Relaxed structures: Fm-3m SrO(100) on I4/mcm TlSe(110)

6 cells of SrO(100) on 2 of TlSe(110), with [011] along [001]; the film is strained by +4.1% and −3.3% in the plane and −0.2% along its normal. The learned potential PET-MAD placed the film on the substrate, for up to three pairs of terminations. DFT then relaxed up to 6 Å on each side of the interface, with the rest of the substrate held and the rest of the film rigid, and the same atoms of each slab alone.

The interface (42 O, 32 Se, 42 Sr and 32 Tl atoms), relaxed in r2SCAN+rVV10:
148
Lattice="3.7042 5.9855 0 -9.6716 5.9855 0 0 0 53.76" pbc="T T F"
Tl -3.952 4.391 6.717
Tl -6.936 10.376 6.717
Se -2.395 1.482 7.185
Se -5.379 7.468 7.185
Tl -1.359 2.881 9.213
Se -2.357 5.426 9.248
Tl -6.474 6.093 9.203
Tl 0.214 6.093 9.203
Tl -4.343 8.866 9.213
Se -5.34 11.412 9.248
Se -5.476 3.537 9.285
Se 1.212 3.537 9.285
Se -5.408 7.473 11.266
Se 1.28 7.473 11.266
Tl 0.926 1.496 12.126
Tl -3.91 4.489 12.126
Tl 2.778 4.489 12.126
Tl -2.058 7.482 12.126
Se -7.254 4.489 12.925
Se -0.566 4.489 12.925
Se -0.679 0.42 14.969
Se -4.156 2.572 14.969
Tl -1.492 2.993 14.969
Tl -6.328 5.986 14.969
Tl 0.36 5.986 14.969
Se -3.663 6.406 14.969
Se -7.14 8.558 14.969
Tl -4.476 8.978 14.969
Se -7.254 4.489 17.014
Se -0.566 4.489 17.014
Tl 0.926 1.496 17.813
Tl -3.91 4.489 17.813
Tl 2.778 4.489 17.813
Tl -2.058 7.482 17.813
Se -2.418 1.496 18.612
Se -5.402 7.482 18.612
Tl -1.492 2.993 20.656
Se -5.515 3.413 20.656
Se 1.173 3.413 20.656
Se -8.992 5.565 20.656
Se -2.304 5.565 20.656
Tl -6.328 5.986 20.656
Tl 0.36 5.986 20.656
Tl -4.476 8.978 20.656
Se -2.418 1.496 22.701
Se -5.402 7.482 22.701
Tl 0.892 1.486 23.496
Tl -3.797 4.467 23.527
Tl 2.668 4.512 23.524
Tl -2.023 7.494 23.497
Se -3.554 10.469 24.235
Se -0.566 4.491 24.39
Tl -6.204 5.91 26.228
Tl -4.605 9.041 26.231
Se -4.128 2.587 26.377
Se 2.996 6.395 26.371
Se -3.629 6.497 26.39
Se -7.181 8.456 26.384
Tl -1.476 3.004 26.472
Tl 0.342 5.979 26.473
Se -3.554 10.471 28.297
Se -0.559 4.488 28.518
Tl -8.584 7.239 28.881
Tl -2.225 7.714 28.897
Sr 1.033 3.526 31.539
Sr -2.134 5.407 31.536
Sr -5.39 7.46 31.548
O -2.85 7.954 31.541
Sr -3.536 10.456 31.53
Sr -3.955 2.483 31.613
Sr 2.857 6.45 31.614
O -7.925 6.968 31.55
O -1.472 2.944 31.705
O -4.686 4.968 31.672
O 0.37 5.991 31.703
O -6.087 9.95 31.673
Sr -1.465 2.973 34.141
O 1.059 3.463 34.097
Sr -4.702 4.972 34.112
O -2.16 5.472 34.096
Sr 0.363 5.961 34.141
O 2.923 6.463 34.105
Sr -7.926 6.965 34.094
O -5.386 7.46 34.07
Sr -2.847 7.955 34.093
O -0.32 8.456 34.104
Sr -6.071 9.948 34.114
O -3.534 10.452 34.088
O -1.477 2.971 36.675
Sr 1.061 3.469 36.675
O -4.701 4.966 36.675
Sr -2.163 5.465 36.675
O 0.375 5.963 36.675
Sr 2.913 6.462 36.675
O -7.925 6.961 36.675
Sr -5.386 7.46 36.675
O -2.849 7.958 36.675
Sr -0.311 8.457 36.675
O -6.072 9.954 36.675
Sr -3.534 10.453 36.675
Sr -1.477 2.971 39.246
O 1.061 3.469 39.246
Sr -4.701 4.966 39.246
O -2.163 5.465 39.246
Sr 0.375 5.963 39.246
O 2.913 6.462 39.246
Sr -7.925 6.961 39.246
O -5.386 7.46 39.246
Sr -2.849 7.958 39.246
O -0.311 8.457 39.246
Sr -6.072 9.954 39.246
O -3.534 10.453 39.246
O -1.477 2.971 41.816
Sr 1.061 3.469 41.816
O -4.701 4.966 41.816
Sr -2.163 5.465 41.816
O 0.375 5.963 41.816
Sr 2.913 6.462 41.816
O -7.925 6.961 41.816
Sr -5.386 7.46 41.816
O -2.849 7.958 41.816
Sr -0.311 8.457 41.816
O -6.072 9.954 41.816
Sr -3.534 10.453 41.816
Sr -1.475 2.973 44.386
O 1.06 3.468 44.387
Sr -4.699 4.968 44.386
O -2.164 5.463 44.387
Sr 0.377 5.965 44.386
O 2.912 6.461 44.387
Sr -7.923 6.963 44.386
O -5.388 7.458 44.387
Sr -2.847 7.961 44.386
O -0.312 8.456 44.387
Sr -6.071 9.956 44.386
O -3.535 10.451 44.387
O -1.477 2.961 46.856
Sr 1.06 3.468 46.924
O -4.7 4.956 46.856
Sr -2.164 5.463 46.924
O 0.375 5.954 46.856
Sr 2.913 6.46 46.924
O -7.924 6.951 46.856
Sr -5.387 7.458 46.924
O -2.848 7.949 46.856
Sr -0.311 8.455 46.924
O -6.072 9.944 46.856
Sr -3.535 10.451 46.924

The strained slab of Fm-3m SrO(100) alone (42 O and 42 Sr atoms), relaxed in r2SCAN+rVV10:
84
Lattice="3.7042 5.9855 0 -9.6716 5.9855 0 0 0 28.8" pbc="T T F"
Sr 1.062 3.466 6.736
Sr -2.162 5.461 6.736
Sr 2.914 6.459 6.736
Sr -5.385 7.456 6.736
Sr -0.309 8.454 6.736
Sr -3.533 10.449 6.736
O -1.475 2.965 6.793
O -4.699 4.96 6.793
O 0.377 5.957 6.793
O -7.923 6.955 6.793
O -2.847 7.953 6.793
O -6.07 9.948 6.793
O 1.063 3.466 9.244
O -2.161 5.461 9.244
O 2.915 6.459 9.244
O -5.385 7.456 9.244
O -0.309 8.454 9.244
O -3.533 10.449 9.244
Sr -1.475 2.968 9.269
Sr -4.699 4.963 9.269
Sr 0.377 5.961 9.269
Sr -7.923 6.958 9.269
Sr -2.847 7.956 9.269
Sr -6.071 9.951 9.269
O -1.475 2.969 11.83
Sr 1.063 3.467 11.83
O -4.699 4.964 11.83
Sr -2.161 5.463 11.83
O 0.377 5.961 11.83
Sr 2.915 6.46 11.83
O -7.923 6.959 11.83
Sr -5.385 7.458 11.83
O -2.847 7.957 11.83
Sr -0.309 8.455 11.83
O -6.071 9.952 11.83
Sr -3.533 10.45 11.83
Sr -1.475 2.969 14.4
O 1.063 3.467 14.4
Sr -4.699 4.964 14.4
O -2.161 5.463 14.4
Sr 0.377 5.961 14.4
O 2.915 6.46 14.4
Sr -7.923 6.959 14.4
O -5.385 7.458 14.4
Sr -2.847 7.957 14.4
O -0.309 8.455 14.4
Sr -6.071 9.952 14.4
O -3.533 10.45 14.4
O -1.475 2.969 16.97
Sr 1.063 3.467 16.97
O -4.699 4.964 16.97
Sr -2.161 5.463 16.97
O 0.377 5.961 16.97
Sr 2.915 6.46 16.97
O -7.923 6.959 16.97
Sr -5.385 7.458 16.97
O -2.847 7.957 16.97
Sr -0.309 8.455 16.97
O -6.071 9.952 16.97
Sr -3.533 10.45 16.97
Sr -1.473 2.971 19.541
O 1.062 3.466 19.542
Sr -4.697 4.966 19.541
O -2.162 5.461 19.542
Sr 0.379 5.964 19.541
O 2.914 6.459 19.542
Sr -7.921 6.961 19.541
O -5.386 7.456 19.542
Sr -2.845 7.959 19.541
O -0.31 8.454 19.542
Sr -6.069 9.954 19.541
O -3.534 10.449 19.542
O -1.475 2.959 22.011
O -4.699 4.954 22.011
O 0.377 5.952 22.011
O -7.923 6.949 22.011
O -2.847 7.947 22.011
O -6.07 9.942 22.011
Sr 1.062 3.466 22.079
Sr -2.162 5.461 22.079
Sr 2.914 6.458 22.079
Sr -5.385 7.456 22.079
Sr -0.309 8.453 22.079
Sr -3.533 10.449 22.079
